Relaxed surfaces of VTa2N5 (Cmcm)

Miller indices refer to the conventional cell with roughly a = 3.8 Å, b = 10.1 Å, c = 10.1 Å. A slab's termination, or an adsorbate's site, needn't be the most stable one. Unless it was free, the lattice is the bulk crystal's, which may come from another functional.

A (110) slab (30 N, 12 Ta and 6 V atoms), relaxed in r2SCAN:
48
Lattice="5.3585 0 0 0 10.0324 0 0 0 24.3929" pbc="T T F"
N 1.255 5.91 7.483
N 1.255 9.138 7.483
N 1.72 2.508 7.554
Ta 2.551 0.538 8.127
Ta 2.551 4.478 8.127
V 1.99 7.524 8.197
N 4.516 1.186 8.363
N 4.516 3.831 8.363
N 3.503 6.272 8.533
N 3.503 8.776 8.533
V 0.403 2.508 8.736
Ta 5.206 5.607 9
Ta 5.206 9.442 9
N 0.945 7.524 9.606
N 1.572 0.875 9.681
N 1.572 4.142 9.681
N 4.992 5.565 10.995
N 4.992 9.484 10.995
N 0.123 2.508 11.465
V 0.999 7.524 11.598
Ta 1.121 0.739 11.739
Ta 1.121 4.278 11.739
N 2.085 6.206 11.98
N 2.085 8.843 11.98
N 2.972 1.189 12.413
N 2.972 3.827 12.413
Ta 3.936 5.755 12.654
Ta 3.936 9.294 12.654
V 4.059 2.508 12.795
N 4.934 7.524 12.928
N 0.065 0.549 13.398
N 0.065 4.467 13.398
N 3.485 5.891 14.712
N 3.485 9.158 14.712
N 4.113 2.508 14.787
Ta 5.21 0.59 15.393
Ta 5.21 4.426 15.393
V 4.654 7.524 15.657
N 1.554 1.256 15.86
N 1.554 3.76 15.86
N 0.541 6.202 16.03
N 0.541 8.847 16.03
V 3.067 2.508 16.196
Ta 2.506 5.555 16.266
Ta 2.506 9.494 16.266
N 3.337 7.524 16.838
N 3.802 0.894 16.91
N 3.802 4.122 16.91

A (100) slab (60 N, 24 Ta and 12 V atoms), relaxed in r2SCAN:
96
Lattice="9.9845 0 0 0 10.0324 0 0 0 24.6352" pbc="T T F"
N 0.42 1.233 7.391
N 7.56 2.508 7.438
N 0.42 3.783 7.391
N 9.565 6.249 7.391
N 2.424 7.524 7.438
N 9.565 8.8 7.391
N 2.939 0.948 7.456
N 2.939 4.069 7.456
N 7.046 5.964 7.456
N 7.046 9.085 7.456
Ta 8.597 0.55 7.554
Ta 8.597 4.466 7.554
Ta 1.388 5.566 7.554
Ta 1.388 9.483 7.554
V 1.939 2.508 7.796
V 8.046 7.524 7.796
V 6.926 2.508 9.075
V 3.058 7.524 9.075
N 5.503 1.213 9.227
N 5.503 3.803 9.227
N 4.481 6.229 9.227
N 4.481 8.819 9.227
Ta 3.639 0.623 9.311
Ta 3.639 4.393 9.311
Ta 6.345 5.639 9.311
Ta 6.345 9.409 9.311
N 8.148 0.81 9.371
N 8.148 4.207 9.371
N 1.837 5.826 9.371
N 1.837 9.223 9.371
N 2.381 2.508 9.527
N 7.603 7.524 9.527
N 3.125 0.625 11.287
N 3.125 4.391 11.287
N 6.86 5.642 11.287
N 6.86 9.407 11.287
Ta 8.519 0.716 11.436
N 0.483 1.202 11.364
V 1.663 2.508 11.391
N 7.498 2.508 11.443
N 0.483 3.814 11.364
Ta 8.519 4.301 11.436
Ta 1.466 5.732 11.436
N 9.502 6.218 11.364
N 2.486 7.524 11.443
V 8.321 7.524 11.391
N 9.502 8.83 11.364
Ta 1.466 9.317 11.436
Ta 3.527 0.716 13.199
N 2.506 2.508 13.192
V 6.655 2.508 13.244
Ta 3.527 4.301 13.199
Ta 6.458 5.732 13.199
V 3.329 7.524 13.244
N 7.479 7.524 13.192
Ta 6.458 9.317 13.199
N 8.117 0.625 13.348
N 5.475 1.202 13.271
N 5.475 3.814 13.271
N 8.117 4.391 13.348
N 1.868 5.642 13.348
N 4.509 6.218 13.271
N 4.509 8.83 13.271
N 1.868 9.407 13.348
N 7.373 2.508 15.109
N 2.611 7.524 15.109
Ta 8.632 0.623 15.324
N 3.155 0.81 15.264
N 3.155 4.207 15.264
Ta 8.632 4.393 15.324
Ta 1.353 5.639 15.324
N 6.829 5.826 15.264
N 6.829 9.223 15.264
Ta 1.353 9.409 15.324
N 0.511 1.213 15.408
N 0.511 3.803 15.408
N 9.474 6.229 15.408
N 9.474 8.819 15.408
V 1.934 2.508 15.56
V 8.05 7.524 15.56
V 6.931 2.508 16.839
V 3.053 7.524 16.839
Ta 3.605 0.55 17.082
Ta 3.605 4.466 17.082
Ta 6.38 5.566 17.082
Ta 6.38 9.483 17.082
N 7.931 0.948 17.179
N 5.412 1.233 17.244
N 2.568 2.508 17.197
N 5.412 3.783 17.244
N 7.931 4.069 17.179
N 2.054 5.964 17.179
N 4.573 6.249 17.244
N 7.416 7.524 17.197
N 4.573 8.8 17.244
N 2.054 9.085 17.179

A (023) slab (40 N, 16 Ta and 8 V atoms), relaxed in r2SCAN:
64
Lattice="3.8941 0 0 1.947 18.0264 0 0 0 25.7575" pbc="T T F"
N 3.894 2.873 7.428
N 1.947 8.639 8.027
N 3.894 6.295 8.144
N 1.947 0.431 8.158
Ta 3.894 1.2 8.325
N 1.947 12.521 8.302
V 1.947 6.994 8.462
Ta 3.894 4.322 8.706
Ta 1.947 10.46 8.837
Ta 3.894 13.014 8.838
N 3.894 15.038 8.909
N 3.894 10.807 9.012
N 1.947 4.626 9.159
V 3.894 16.783 9.255
N 1.947 17.228 9.49
N 3.894 2.315 9.946
N 1.947 7.124 10.291
N 3.894 12.819 10.768
N 1.947 10.398 10.876
N 3.894 4.779 11.087
Ta 1.947 5.201 11.066
N 3.894 16.682 11.179
V 3.894 10.969 11.348
Ta 1.947 17.135 11.544
V 3.894 2.76 11.591
Ta 1.947 8.465 11.694
Ta 3.894 14.603 11.669
N 1.947 14.953 11.749
N 3.894 8.928 11.941
N 3.894 0.975 12.129
N 1.947 3.274 12.096
N 1.947 6.497 12.78
N 3.894 11.37 12.978
N 1.947 16.892 13.628
N 3.894 14.593 13.661
N 1.947 8.939 13.816
N 3.894 2.914 14.008
Ta 1.947 3.264 14.089
Ta 3.894 9.401 14.063
Ta 3.894 0.732 14.213
V 1.947 15.107 14.166
V 1.947 6.898 14.409
N 1.947 1.185 14.579
Ta 3.894 12.666 14.692
N 1.947 13.088 14.67
N 3.894 7.469 14.882
N 1.947 5.048 14.989
N 3.894 10.743 15.466
N 1.947 15.552 15.812
N 3.894 0.639 16.268
V 1.947 1.084 16.502
N 3.894 13.241 16.599
N 1.947 7.06 16.745
N 1.947 2.829 16.848
Ta 1.947 4.853 16.919
Ta 3.894 7.407 16.92
Ta 1.947 13.545 17.051
V 3.894 10.873 17.296
Ta 1.947 16.667 17.432
N 3.894 5.345 17.456
N 1.947 11.572 17.614
N 3.894 17.436 17.599
N 3.894 9.228 17.731
N 1.947 14.994 18.33
